Relaxed structures from a DFT study of these cases:
- bulk tetragonal (P4mm) KNbO3; stress-free
- bulk cubic perovskite SrVO3; stress-free
- a shorted capacitor of tetragonal (P4mm) KNbO3 (001) between VO2-ended SrVO3(001) electrodes; 17 cation planes thick, ending in KO, cubic perovskite SrVO3 strained to fit the film, abrupt single-domain model

They can include metastable forms, forms that only their symmetry keeps from distorting, and reference structures, such as a clean host or a free molecule. Many lattices were held, and may come from another functional. Learned potentials proposed many of the starting structures, and made any amorphous part.

A periodic stack of film and electrode (9 K, 8 Nb, 36 O, 3 Sr and 4 V atoms), relaxed in r2SCAN+rVV10 with its third lattice vector free:
60
Lattice="3.9696 0 0 0 3.9696 0 0 0 47.359" pbc="T T T"
O 1.985 0 1.812
O 0 1.985 1.812
Nb 1.985 1.985 1.965
O 1.985 1.985 3.829
K 0 0 3.927
O 1.985 0 5.865
O 0 1.985 5.865
Nb 1.985 1.985 6.016
O 1.985 1.985 7.882
K 0 0 7.978
O 1.985 0 9.92
O 0 1.985 9.92
Nb 1.985 1.985 10.07
O 1.985 1.985 11.937
K 0 0 12.034
O 1.985 0 13.976
O 0 1.985 13.976
Nb 1.985 1.985 14.126
O 1.985 1.985 15.992
K 0 0 16.089
O 1.985 0 18.031
O 0 1.985 18.031
Nb 1.985 1.985 18.182
O 1.985 1.985 20.048
K 0 0 20.143
O 1.985 0 22.09
O 0 1.985 22.09
Nb 1.985 1.985 22.239
O 1.985 1.985 24.106
K 0 0 24.204
O 1.985 0 26.148
O 0 1.985 26.148
Nb 1.985 1.985 26.295
O 1.985 1.985 28.163
K 0 0 28.258
O 1.985 0 30.208
O 0 1.985 30.208
Nb 1.985 1.985 30.338
O 1.985 1.985 32.222
K 0 0 32.297
O 1.985 0 34.214
O 0 1.985 34.214
V 1.985 1.985 34.177
Sr 0 0 35.973
O 1.985 1.985 36.034
O 1.985 0 37.884
O 0 1.985 37.884
V 1.985 1.985 37.874
O 1.985 1.985 39.742
Sr 0 0 39.755
O 1.985 0 41.581
O 0 1.985 41.581
V 1.985 1.985 41.619
O 1.985 1.985 43.419
Sr 0 0 43.532
O 1.985 0 45.233
O 0 1.985 45.233
V 1.985 1.985 45.402
O 1.985 1.985 47.131
K 0 0 47.215
